Relaxed structures: P41212 SiO2(001) on F-43m ZnS(100)

5 cells of SiO2(001) on 8 of ZnS(100), with [2-10] along [001]; the film is strained by −3.0% and −3.0% in the plane and +0.4% along its normal. The learned potential PET-MAD placed the film on the substrate, for up to three pairs of terminations. DFT then relaxed up to 6 Å on each side of the interface, with the rest of the substrate held and the rest of the film rigid, and the same atoms of each slab alone.

The interface (110 O, 56 S, 55 Si and 56 Zn atoms), relaxed in r2SCAN+rVV10:
277
Lattice="7.595 7.595 0 -7.595 7.595 0 0 0 51.2" pbc="T T F"
S -0.005 1.899 6.65
S -3.802 5.696 6.65
S 3.793 5.696 6.65
S -0.005 9.494 6.65
Zn -0.004 0.452 8.259
Zn -0.002 3.349 8.257
Zn -3.801 4.25 8.259
Zn 3.794 4.25 8.259
Zn -3.8 7.146 8.257
Zn 3.795 7.146 8.257
Zn -0.004 8.047 8.259
Zn -0.002 10.944 8.257
S -1.901 3.8 9.521
S 1.893 3.801 9.522
S -5.699 7.598 9.521
S -1.905 7.598 9.522
S 1.896 7.598 9.521
S 5.69 7.598 9.522
S -1.902 11.396 9.521
S 1.893 11.396 9.522
Zn -1.876 5.699 10.875
Zn 1.87 5.699 10.877
Zn -5.673 9.497 10.875
Zn -1.927 9.497 10.877
Zn 1.922 9.497 10.875
Zn 5.668 9.497 10.877
Zn -1.876 13.294 10.875
Zn 1.87 13.294 10.877
S -0.003 1.899 12.203
S -3.8 5.696 12.203
S -0.003 5.697 12.232
S 3.795 5.696 12.203
S -3.8 9.494 12.232
S -0.003 9.494 12.203
S 3.795 9.494 12.232
S -0.003 13.292 12.232
Zn 0 0 13.558
Zn -3.798 3.798 13.558
Zn 0 3.798 13.558
Zn 3.798 3.798 13.558
Zn -3.798 7.595 13.558
Zn 0 7.595 13.558
Zn 3.798 7.595 13.558
Zn 0 11.393 13.558
S -1.899 3.797 14.9
S 1.899 3.797 14.9
S -5.696 7.595 14.9
S -1.899 7.595 14.9
S 1.899 7.595 14.9
S 5.696 7.595 14.9
S -1.899 11.393 14.9
S 1.899 11.393 14.9
Zn -1.899 1.899 16.243
Zn 1.899 1.899 16.243
Zn -5.696 5.696 16.243
Zn -1.899 5.696 16.243
Zn 1.899 5.696 16.243
Zn 5.696 5.696 16.243
Zn -1.899 9.494 16.243
Zn 1.899 9.494 16.243
S 0 1.899 17.585
S -3.797 5.696 17.585
S 0 5.696 17.585
S 3.798 5.696 17.585
S -3.798 9.494 17.585
S 0 9.494 17.585
S 3.798 9.494 17.585
S 0 13.291 17.585
Zn 0 0 18.928
Zn -3.798 3.798 18.928
Zn 0 3.798 18.928
Zn 3.798 3.798 18.928
Zn -3.798 7.595 18.928
Zn 0 7.595 18.928
Zn 3.798 7.595 18.928
Zn 0 11.393 18.928
S 1.898 3.83 20.24
S -1.907 3.752 20.259
S 1.896 7.545 20.281
S -5.684 7.6 20.267
S -1.909 7.596 20.275
S 5.7 7.552 20.283
S -1.884 11.45 20.281
S 1.89 11.391 20.267
Zn -5.661 5.702 21.605
Zn -1.979 5.663 21.563
Zn 5.741 9.432 21.602
Zn -5.549 9.54 21.572
Zn -1.947 9.542 21.605
Zn 1.849 9.471 21.562
Zn 1.794 5.645 21.655
Zn -1.808 13.303 21.709
S 0.109 1.904 22.848
S -0.03 9.415 22.919
S 3.779 9.512 22.913
S -3.811 5.585 23.008
S -0.142 5.668 22.99
S 3.776 5.7 22.972
S -3.763 9.677 22.971
S 0.129 13.36 23.072
Zn 3.108 7.631 23.934
Zn -3.83 7.665 24.001
Zn -0.566 3.697 24.06
Zn 0.301 11.32 24.206
Zn -0.559 7.57 24.389
Zn -7.143 7.687 24.354
Zn 3.684 11.271 24.46
Zn 3.998 4.58 24.943
O -2.232 7.524 25.349
O 1.923 11.119 25.341
S 1.46 7.617 25.444
S -1.635 11.231 25.449
O -0.695 0.815 25.599
S -1.994 3.619 25.797
S -5.187 7.932 25.866
O 3.079 5.185 26.429
Si -3.189 7.786 26.642
Si -0.98 1.865 26.721
Si 1.869 6.081 26.91
Si 1.882 11.1 26.976
O 0.572 5.211 27.339
Si -1.085 12.117 27.282
O -2.721 9.117 27.435
O -1.323 13.709 27.387
O 0.211 2.68 27.481
O 0.462 11.698 27.478
O 3.108 12.002 27.498
O 2.157 9.646 27.622
O -3.226 6.641 27.787
O 5.875 8.69 27.937
O 2.088 7.057 28.179
Si 0.176 4.032 28.381
O -2.007 11.457 28.415
Si -4.23 5.614 28.53
Si 6.019 7.204 28.565
Si 1.751 8.533 28.718
Si -2.787 10.077 28.722
O -5.691 6.151 28.943
O -1.285 4.345 28.998
O 0.204 8.792 29.109
O -4.317 10.363 29.086
O 4.61 7.064 29.328
O 1.099 3.901 29.703
O -0.434 14.572 29.694
O -3.524 5.178 29.916
O 2.572 8.618 30.103
O -2.066 9.509 30.052
Si -6.554 6.602 30.227
Si 2.538 3.51 30.314
Si -1.971 4.987 30.316
Si -0.489 9.48 30.406
Si 4.029 8.041 30.478
O 3.281 4.878 30.742
O -1.288 6.396 30.734
O 4.899 9.371 30.737
O -5.869 7.949 30.759
O 0.184 10.902 30.765
O 1.052 13.159 31.481
O 2.542 2.58 31.638
O -1.895 4.065 31.638
O 4.055 7.162 31.822
O -0.326 8.624 31.751
Si -2.181 2.535 32.056
Si 3.895 5.573 32.056
Si -0.662 7.092 32.056
Si -5.219 8.611 32.056
Si 0.857 11.649 32.056
O -0.795 1.829 32.469
O 0.724 6.386 32.469
O -3.833 7.905 32.469
O 2.243 10.943 32.469
O -2.314 12.462 32.469
O 2.955 5.483 33.363
O -1.602 7.002 33.363
O -6.159 8.521 33.363
O 4.474 10.04 33.363
O -0.083 11.559 33.363
Si -0.097 1.195 33.776
Si 1.422 5.752 33.776
Si -3.135 7.271 33.776
Si 2.941 10.309 33.776
Si -1.616 11.828 33.776
O 0.716 4.366 34.187
O -3.841 5.885 34.187
O 6.792 7.404 34.187
O 2.235 8.923 34.187
O -2.322 10.442 34.187
O -0.189 2.136 35.083
O 1.33 6.693 35.083
O -3.227 8.212 35.083
O 2.849 11.25 35.083
O -1.708 12.769 35.083
Si 0.085 3.668 35.496
Si -4.472 5.187 35.496
Si 6.161 6.706 35.496
Si 1.604 8.225 35.496
Si -2.953 9.744 35.496
O -1.3 4.378 35.908
O -5.857 5.897 35.908
O 4.776 7.416 35.908
O 0.219 8.935 35.908
O -4.338 10.454 35.908
O 1.025 3.758 36.803
O -3.532 5.277 36.803
O 2.544 8.315 36.803
O -2.013 9.834 36.803
O -0.494 14.391 36.803
Si 2.557 3.488 37.217
Si -2 5.007 37.217
Si 4.076 8.045 37.217
Si -0.481 9.564 37.217
Si 1.038 14.121 37.217
O 3.261 4.875 37.631
O -1.296 6.394 37.631
O -5.853 7.913 37.631
O 4.78 9.432 37.631
O 0.223 10.951 37.631
O -1.906 4.067 38.525
O 4.17 7.105 38.525
O -0.387 8.624 38.525
O -4.944 10.143 38.525
O 1.132 13.181 38.525
Si -2.181 2.535 38.939
Si 3.895 5.573 38.939
Si -0.662 7.092 38.939
Si -5.219 8.611 38.939
Si 0.857 11.649 38.939
O -0.795 1.829 39.352
O 0.724 6.386 39.352
O -3.833 7.905 39.352
O 2.243 10.943 39.352
O -2.314 12.462 39.352
O 2.958 5.473 40.251
O -1.599 6.992 40.251
O -6.156 8.511 40.251
O 4.477 10.03 40.251
O -0.08 11.549 40.251
Si -0.104 1.17 40.648
Si 1.415 5.727 40.648
Si -3.142 7.246 40.648
Si 2.934 10.284 40.648
Si -1.623 11.803 40.648
O 0.717 4.325 41.036
O -3.84 5.845 41.036
O 6.793 7.364 41.036
O 2.236 8.883 41.036
O -2.321 10.402 41.036
O -0.196 2.097 41.969
O 1.323 6.654 41.969
O -3.234 8.173 41.969
O 2.842 11.211 41.969
O -1.715 12.73 41.969
Si 0.073 3.637 42.357
Si -4.484 5.156 42.357
Si 6.149 6.675 42.357
Si 1.592 8.194 42.357
Si -2.965 9.713 42.357
O -1.325 4.352 42.732
O 4.751 7.39 42.732
O 0.194 8.909 42.732
O -4.363 10.428 42.732
O 1.713 13.466 42.732
O 1.06 3.805 43.628
O -3.497 5.324 43.628
O 2.579 8.362 43.628
O -1.978 9.881 43.628
O -0.459 14.438 43.628
Si 2.652 3.912 43.774
Si -1.905 5.431 43.774
Si -6.462 6.95 43.774
Si 4.171 8.469 43.774
Si -0.386 9.988 43.774
O 3.437 4.949 44.542
O -1.119 6.468 44.542
O -5.677 7.987 44.542
O 4.957 9.506 44.542
O 0.4 11.025 44.542

The strained slab of P41212 SiO2(001) alone (110 O and 55 Si atoms), relaxed in r2SCAN+rVV10:
165
Lattice="7.595 7.595 0 -7.595 7.595 0 0 0 33.6" pbc="T T F"
O -3.461 7.975 7.173
O -1.811 12.777 7.448
Si -4.011 7.619 8.535
O 5.009 10.073 8.645
Si -2.449 12.181 8.686
O -5.668 8.198 8.763
O 3.476 5.152 8.863
O -4.138 6.037 9.018
O -2.58 10.59 9.027
O 0.884 4.33 9.226
O 2.507 8.957 9.192
Si 3.594 10.147 9.17
Si 0.501 0.778 9.287
Si 2.036 5.41 9.291
O 6.997 7.262 9.298
O 1.472 6.738 9.911
O -3.355 8.239 9.944
O 2.884 11.306 10.008
O 0.011 2.065 10.054
O -1.873 12.705 10.183
Si -3.035 9.758 10.308
Si -4.53 5.293 10.356
Si 1.685 8.285 10.41
Si 0.095 3.621 10.478
Si 6.119 6.601 10.517
O -1.311 4.295 10.808
O 4.779 7.467 10.812
O 0.277 8.944 10.767
O -4.426 10.441 10.867
O 1.641 13.447 10.901
O -3.519 5.374 11.627
O -2.015 9.826 11.585
O 0.986 3.786 11.817
O 2.537 8.285 11.779
O -0.572 14.352 11.865
Si -2.023 5.016 12.085
Si 4.09 8.042 12.148
Si -0.503 9.578 12.053
Si 2.54 3.484 12.184
Si 0.986 14.106 12.209
O 3.227 4.906 12.521
O -1.256 6.364 12.513
O -5.902 7.936 12.528
O 4.775 9.446 12.519
O 0.209 10.962 12.519
O -1.96 4.071 13.401
O 4.203 7.104 13.449
O -0.419 8.618 13.365
O -4.938 10.158 13.493
O 1.152 13.198 13.521
Si -2.181 2.531 13.832
Si 3.895 5.569 13.832
Si -0.662 7.088 13.832
Si -5.219 8.607 13.832
Si 0.857 11.645 13.832
O -0.796 1.824 14.245
O 0.724 6.381 14.245
O -3.834 7.9 14.245
O 2.243 10.938 14.245
O -2.315 12.457 14.245
O 2.955 5.479 15.139
O -1.603 6.998 15.139
O -6.16 8.517 15.139
O 4.473 10.036 15.139
O -0.084 11.555 15.139
Si -0.097 1.191 15.552
Si 1.422 5.748 15.552
Si -3.135 7.267 15.552
Si 2.941 10.305 15.552
Si -1.616 11.824 15.552
O 0.716 4.362 15.963
O -3.841 5.88 15.963
O 6.791 7.399 15.963
O 2.235 8.918 15.963
O -2.322 10.438 15.963
O -0.19 2.131 16.859
O 1.329 6.688 16.859
O -3.228 8.207 16.859
O 2.848 11.245 16.859
O -1.709 12.764 16.859
Si 0.085 3.663 17.272
Si -4.473 5.182 17.272
Si 6.16 6.701 17.272
Si 1.603 8.22 17.272
Si -2.954 9.739 17.272
O -1.3 4.373 17.684
O -5.857 5.892 17.684
O 4.776 7.411 17.684
O 0.219 8.93 17.684
O -4.338 10.449 17.684
O 1.025 3.753 18.58
O -3.532 5.272 18.58
O 2.544 8.31 18.58
O -2.013 9.829 18.58
O -0.494 14.386 18.58
Si 2.557 3.483 18.993
Si -2 5.002 18.993
Si 4.076 8.04 18.993
Si -0.481 9.559 18.993
Si 1.038 14.116 18.993
O 3.261 4.87 19.407
O -1.296 6.39 19.407
O -5.853 7.909 19.407
O 4.78 9.428 19.407
O 0.223 10.947 19.407
O -1.907 4.062 20.301
O 4.17 7.1 20.301
O -0.387 8.619 20.301
O -4.944 10.138 20.301
O 1.132 13.176 20.301
Si -2.181 2.531 20.715
Si 3.895 5.569 20.715
Si -0.662 7.088 20.715
Si -5.219 8.607 20.715
Si 0.857 11.645 20.715
O -0.796 1.824 21.128
O 0.724 6.381 21.128
O -3.834 7.9 21.128
O 2.243 10.938 21.128
O -2.315 12.457 21.128
O 2.957 5.468 22.027
O -1.6 6.987 22.027
O -6.157 8.506 22.027
O 4.476 10.025 22.027
O -0.081 11.544 22.027
Si -0.104 1.166 22.424
Si 1.415 5.723 22.424
Si -3.142 7.242 22.424
Si 2.934 10.28 22.424
Si -1.623 11.799 22.424
O 0.717 4.321 22.812
O -3.84 5.84 22.812
O 6.793 7.359 22.812
O 2.236 8.878 22.812
O -2.321 10.397 22.812
O -0.197 2.093 23.745
O 1.322 6.65 23.745
O -3.235 8.169 23.745
O 2.841 11.207 23.745
O -1.716 12.726 23.745
Si 0.073 3.633 24.134
Si -4.484 5.152 24.134
Si 6.149 6.671 24.134
Si 1.592 8.19 24.134
Si -2.965 9.709 24.134
O -1.325 4.348 24.508
O 4.751 7.386 24.508
O 0.194 8.905 24.508
O -4.363 10.423 24.508
O 1.713 13.461 24.508
O 1.06 3.8 25.404
O -3.497 5.319 25.404
O 2.579 8.357 25.404
O -1.978 9.876 25.404
O -0.459 14.433 25.404
Si 2.652 3.907 25.55
Si -1.905 5.426 25.55
Si -6.462 6.945 25.55
Si 4.171 8.464 25.55
Si -0.386 9.983 25.55
O 3.437 4.945 26.318
O -1.12 6.464 26.318
O -5.677 7.983 26.318
O 4.956 9.502 26.318
O 0.399 11.021 26.318

The strained slab of P41212 SiO2(001) alone (110 O and 55 Si atoms), relaxed in r2SCAN+rVV10:
165
Lattice="7.595 7.595 0 -7.595 7.595 0 0 0 33.6" pbc="T T F"
O -2.292 10.735 7.282
O -0.06 4.909 7.433
O 6.874 7.878 7.485
O -6.139 6.453 8.517
O -0.15 9.448 8.539
Si -1.795 9.992 8.502
Si 0.478 4.146 8.612
Si -0.176 14.602 8.599
O 1.811 7.388 8.909
O 3.179 11.8 8.882
O -2.503 8.544 8.963
O 0.581 2.623 9.055
O -0.862 13.169 9.06
Si -5.051 5.67 9.291
Si 0.942 8.7 9.334
O 1.029 4.967 9.943
O -3.867 6.492 9.985
O -1.828 10.847 9.969
O -0.116 0.235 10.1
O 1.991 9.641 10.143
Si 1.482 6.462 10.206
Si -3.286 8.002 10.214
Si 2.807 11.001 10.245
Si -1.638 12.422 10.213
Si -0.063 1.809 10.312
O 0.204 7.596 10.599
O 1.722 12.257 10.638
O -1.462 2.591 10.655
O 4.588 5.606 10.655
O -4.552 8.884 10.666
O 3.872 11.026 11.43
O 2.404 6.612 11.495
O -2.274 7.927 11.514
O -0.757 12.552 11.62
O 0.794 2.115 11.673
Si -2.168 3.3 11.909
Si 3.957 6.347 11.926
Si -0.752 7.965 11.953
Si -5.249 9.468 11.986
Si 0.771 12.563 11.994
O 4.607 7.772 12.336
O 3.044 3.275 12.358
O -1.536 4.734 12.35
O -6.192 6.374 12.398
O -0.123 9.372 12.393
O -0.485 6.948 13.164
O 1.087 11.497 13.161
O -2.123 2.437 13.272
O 3.995 5.478 13.288
O -5.06 8.501 13.275
Si 3.707 3.933 13.653
Si -0.85 5.452 13.653
Si -5.407 6.971 13.653
Si 5.226 8.49 13.653
Si 0.669 10.009 13.653
O 0.535 4.746 14.066
O -4.022 6.265 14.066
O 6.611 7.784 14.066
O 2.054 9.303 14.066
O -2.503 10.822 14.066
O 2.766 3.843 14.961
O -1.791 5.362 14.961
O -6.348 6.881 14.961
O 4.285 8.4 14.961
O -0.272 9.919 14.961
Si 1.234 4.112 15.373
Si -3.323 5.631 15.373
Si 2.753 8.669 15.373
Si -1.804 10.188 15.373
Si -0.285 14.745 15.373
O 0.527 2.726 15.784
O -4.03 4.245 15.784
O 2.046 7.283 15.784
O -2.511 8.802 15.784
O -0.992 13.359 15.784
O -0.378 0.496 16.681
O 1.141 5.053 16.681
O -3.416 6.572 16.681
O 2.66 9.61 16.681
O -1.897 11.129 16.681
Si -0.104 2.027 17.094
Si 1.415 6.585 17.094
Si -3.142 8.104 17.094
Si 2.934 11.142 17.094
Si -1.623 12.661 17.094
O -1.488 2.738 17.506
O 4.588 5.776 17.506
O 0.031 7.295 17.506
O -4.526 8.813 17.506
O 1.55 11.851 17.506
O 0.836 2.118 18.401
O 2.355 6.675 18.401
O -2.202 8.194 18.401
O 3.874 11.232 18.401
O -0.683 12.751 18.401
Si -2.188 3.366 18.815
Si 3.888 6.405 18.815
Si -0.669 7.924 18.815
Si -5.226 9.443 18.815
Si 0.85 12.48 18.815
O 3.073 3.235 19.228
O -1.484 4.754 19.228
O -6.041 6.273 19.228
O 4.592 7.792 19.228
O 0.035 9.311 19.228
O -2.095 2.426 20.122
O 3.981 5.464 20.122
O -0.576 6.983 20.122
O -5.133 8.502 20.122
O 0.943 11.54 20.122
Si 3.707 3.933 20.536
Si -0.85 5.452 20.536
Si -5.407 6.971 20.536
Si 5.226 8.49 20.536
Si 0.669 10.009 20.536
O 0.535 4.746 20.949
O -4.022 6.265 20.949
O 6.611 7.784 20.949
O 2.054 9.303 20.949
O -2.503 10.822 20.949
O 2.77 3.844 21.849
O -1.787 5.363 21.849
O -6.344 6.882 21.849
O 4.289 8.401 21.849
O -0.268 9.92 21.849
Si 1.23 4.098 22.251
Si -3.327 5.617 22.251
Si 2.749 8.655 22.251
Si -1.808 10.174 22.251
Si -0.289 14.731 22.251
O 0.522 2.712 22.663
O -4.035 4.231 22.663
O 2.041 7.269 22.663
O -2.516 8.788 22.663
O -0.997 13.345 22.663
O -0.395 0.484 23.556
O 1.124 5.041 23.556
O -3.433 6.56 23.556
O 2.643 9.598 23.556
O -1.914 11.117 23.556
Si -0.126 2.024 23.969
Si 1.393 6.581 23.969
Si -3.164 8.1 23.969
Si 2.912 11.138 23.969
Si -1.645 12.657 23.969
O -1.495 2.783 24.363
O 4.581 5.821 24.363
O 0.024 7.34 24.363
O -4.533 8.859 24.363
O 1.543 11.897 24.363
O 0.826 2.018 25.279
O 2.345 6.574 25.279
O -2.212 8.094 25.279
O 3.864 11.132 25.279
O -0.693 12.651 25.279
Si 3.535 5.535 25.564
Si -1.022 7.054 25.564
Si -5.579 8.573 25.564
Si 5.054 10.092 25.564
Si 0.497 11.611 25.564
O 3.611 4.387 26.539
O -0.946 5.906 26.539
O -5.503 7.425 26.539
O 5.13 8.944 26.539
O 0.573 10.463 26.539

The interface (110 O, 56 S, 55 Si and 56 Zn atoms), relaxed in r2SCAN+rVV10:
277
Lattice="7.595 7.595 0 -7.595 7.595 0 0 0 50.4" pbc="T T F"
Zn 1.893 1.901 6.993
Zn -1.904 5.698 6.993
Zn 5.691 5.698 6.993
Zn 1.893 9.496 6.993
S -0.214 1.901 7.194
S -4.012 5.699 7.194
S 0.205 5.699 7.189
S 3.583 5.699 7.194
S -3.593 9.496 7.189
S -0.214 9.496 7.194
S 4.002 9.496 7.189
S 0.205 13.294 7.189
Zn -0.002 0.001 8.58
Zn -3.799 3.799 8.58
Zn -0.002 3.801 8.58
Zn 3.796 3.799 8.58
Zn -3.8 7.598 8.58
Zn -0.002 7.596 8.58
Zn 3.795 7.598 8.58
Zn -0.002 11.396 8.58
S -1.901 3.815 9.932
S 1.896 3.783 9.931
S -5.698 7.613 9.932
S -1.901 7.58 9.931
S 1.897 7.613 9.932
S 5.694 7.58 9.931
S -1.901 11.41 9.932
S 1.896 11.378 9.931
Zn -1.898 1.899 11.271
Zn 1.899 1.901 11.292
Zn -5.696 5.696 11.271
Zn -1.898 5.698 11.292
Zn 1.899 5.696 11.271
Zn 5.697 5.698 11.292
Zn -1.898 9.494 11.271
Zn 1.899 9.496 11.292
S 0 1.899 12.614
S -3.797 5.696 12.614
S 0 5.696 12.614
S 3.798 5.696 12.614
S -3.798 9.494 12.614
S 0 9.494 12.614
S 3.798 9.494 12.614
S 0 13.291 12.614
Zn 0 0 13.957
Zn -3.798 3.798 13.957
Zn 0 3.798 13.957
Zn 3.798 3.798 13.957
Zn -3.798 7.595 13.957
Zn 0 7.595 13.957
Zn 3.798 7.595 13.957
Zn 0 11.393 13.957
S -1.899 3.797 15.299
S 1.899 3.797 15.299
S -5.696 7.595 15.299
S -1.899 7.595 15.299
S 1.899 7.595 15.299
S 5.696 7.595 15.299
S -1.899 11.393 15.299
S 1.899 11.393 15.299
Zn -1.899 1.899 16.642
Zn 1.899 1.899 16.642
Zn -5.696 5.696 16.642
Zn -1.899 5.696 16.642
Zn 1.899 5.696 16.642
Zn 5.696 5.696 16.642
Zn -1.899 9.494 16.642
Zn 1.899 9.494 16.642
S 0 1.899 17.985
S -3.797 5.696 17.985
S 0 5.696 17.985
S 3.798 5.696 17.985
S -3.798 9.494 17.985
S 0 9.494 17.985
S 3.798 9.494 17.985
S 0 13.291 17.985
Zn 0.028 3.827 19.315
Zn -7.522 7.571 19.328
Zn -3.893 7.59 19.346
Zn 0.07 7.586 19.332
Zn 3.809 7.576 19.282
Zn -0.009 11.412 19.34
Zn 3.78 11.394 19.3
Zn 3.744 3.8 19.368
S -1.908 7.58 20.526
S 5.706 7.492 20.606
S -1.925 11.404 20.641
S -1.897 3.827 20.67
S 2.001 7.516 20.699
S 1.931 11.515 20.65
S 1.828 3.868 20.784
S -5.73 7.57 20.787
Zn -1.527 1.843 21.665
Zn 1.59 9.588 21.722
Zn -2.02 5.801 21.93
Zn -2.018 9.431 21.968
Zn -1.692 13.243 22.06
Zn 1.813 1.894 22.15
Zn 2.102 5.688 22.225
Zn -5.596 5.711 22.357
S -0.01 8.844 23.017
S -3.853 9.99 23.246
S -0.264 1.439 23.448
S -3.56 5.912 23.482
S 0.004 12.857 23.476
S 3.995 6.278 23.564
S 0.061 5.388 23.857
S 3.176 10.566 23.95
Zn -0.384 10.767 24.118
Zn -0.836 3.374 24.186
Zn -3.995 8.018 24.212
Zn 3.504 8.457 24.317
O -5.746 7.496 24.662
O -1.56 9.833 25.214
Si 3.986 6.278 25.845
Si -0.588 5.596 25.918
Si -6.157 6.675 25.931
Si 2.477 11.172 25.92
O -1.117 7.098 26.024
O 2.008 12.71 25.971
O -1.678 4.314 26.073
O 2.751 5.292 26.133
O 3.752 7.826 26.06
Si -1.691 8.658 26.225
O -0.157 14.348 26.18
O -3.316 8.412 26.355
O 1.216 10.223 26.362
O 5.178 5.733 26.778
O 3.687 10.896 26.965
O 0.442 5.101 27.07
O -5.595 7.422 27.295
Si -2.369 3.501 27.382
Si -1.018 13.832 27.419
Si 1.998 4.9 27.5
O -0.969 9.136 27.603
O -1.615 2.117 27.727
Si -4.101 7.824 27.657
Si 0.61 9.472 27.686
O 1.353 8.059 27.895
O 2.529 3.443 27.963
O -3.307 6.473 28.017
O -0.341 12.495 28.023
O 6.495 7.345 28.608
O -2.257 4.304 28.776
O 2.275 5.822 28.793
O -3.976 8.867 28.876
O 0.844 10.375 28.999
Si -1.146 1.305 29.077
Si 1.945 7.344 29.21
Si -4.226 10.425 29.221
Si -2.613 5.789 29.281
Si 0.418 11.899 29.299
O 0.265 1.929 29.609
O -1.236 6.535 29.616
O 3.317 8.05 29.621
O -2.82 11.151 29.586
O 1.783 12.698 29.587
O 5.493 9.031 30.387
O 0.976 7.44 30.499
O 2.491 2.937 30.568
O -3.55 5.862 30.585
O -0.525 11.996 30.598
Si 0.954 2.635 30.915
Si -5.122 5.673 30.915
Si -0.565 7.192 30.915
Si 3.992 8.711 30.915
Si -2.084 11.749 30.915
O 0.247 4.021 31.328
O 4.804 5.54 31.328
O -5.829 7.059 31.328
O -1.272 8.578 31.328
O 3.285 10.097 31.328
O 0.864 1.695 32.222
O -0.655 6.252 32.222
O 3.902 7.771 32.222
O -2.174 10.809 32.222
O 2.383 12.328 32.222
Si -0.386 4.719 32.635
Si 4.171 6.238 32.635
Si -6.462 7.757 32.635
Si -1.905 9.276 32.635
Si 2.652 10.795 32.635
O -1.773 4.013 33.046
O 2.784 5.532 33.046
O -3.292 8.57 33.046
O 1.265 10.089 33.046
O -0.254 14.646 33.046
O 0.554 4.627 33.942
O 5.111 6.146 33.942
O -5.522 7.665 33.942
O -0.965 9.184 33.942
O 3.592 10.703 33.942
Si -2.471 3.382 34.355
Si 2.086 4.901 34.355
Si -3.99 7.939 34.355
Si 0.567 9.458 34.355
Si -0.952 14.015 34.355
O -1.761 1.997 34.767
O 2.796 3.516 34.767
O -3.28 6.554 34.767
O 1.277 8.073 34.767
O -0.242 12.63 34.767
O -2.381 4.322 35.663
O 2.176 5.841 35.663
O 6.733 7.36 35.663
O -3.9 8.879 35.663
O 0.657 10.398 35.663
Si -1.132 1.297 36.076
Si -2.651 5.854 36.076
Si 1.906 7.373 36.076
Si -4.17 10.411 36.076
Si 0.387 11.93 36.076
O 0.255 2.001 36.49
O -1.264 6.558 36.49
O 3.293 8.077 36.49
O -2.783 11.115 36.49
O 1.774 12.634 36.49
O 2.485 2.91 37.384
O -3.591 5.948 37.384
O 0.966 7.467 37.384
O 5.523 8.986 37.384
O -0.553 12.024 37.384
Si 0.954 2.635 37.798
Si -5.122 5.673 37.798
Si -0.565 7.192 37.798
Si 3.992 8.711 37.798
Si -2.084 11.749 37.798
O 0.247 4.021 38.211
O 4.804 5.54 38.211
O -5.829 7.059 38.211
O -1.272 8.578 38.211
O 3.285 10.097 38.211
O 0.853 1.698 39.11
O -0.666 6.255 39.11
O 3.891 7.774 39.11
O -2.185 10.812 39.11
O 2.372 12.331 39.11
Si -0.412 4.712 39.507
Si 4.145 6.231 39.507
Si -6.488 7.75 39.507
Si -1.931 9.269 39.507
Si 2.626 10.788 39.507
O -1.813 4.014 39.895
O 2.744 5.533 39.895
O -3.332 8.571 39.895
O 1.225 10.09 39.895
O -0.294 14.647 39.895
O 0.515 4.62 40.828
O 5.072 6.139 40.828
O -5.561 7.658 40.828
O -1.004 9.177 40.828
O 3.553 10.695 40.828
Si -2.502 3.37 41.216
Si 2.055 4.889 41.216
Si -4.021 7.927 41.216
Si 0.536 9.446 41.216
Si -0.983 14.003 41.216
O -1.787 1.972 41.591
O 2.77 3.491 41.591
O -3.306 6.529 41.591
O 1.251 8.048 41.591
O -0.268 12.605 41.591
O -2.334 4.357 42.487
O 2.223 5.876 42.487
O 6.78 7.395 42.487
O -3.853 8.914 42.487
O 0.704 10.433 42.487
Si -0.708 1.392 42.633
Si -2.227 5.949 42.633
Si 2.33 7.468 42.633
Si -3.746 10.506 42.633
Si 0.811 12.025 42.633
O 0.33 2.177 43.401
O -1.189 6.734 43.401
O 3.368 8.253 43.401
O -2.708 11.291 43.401
O 1.849 12.81 43.401
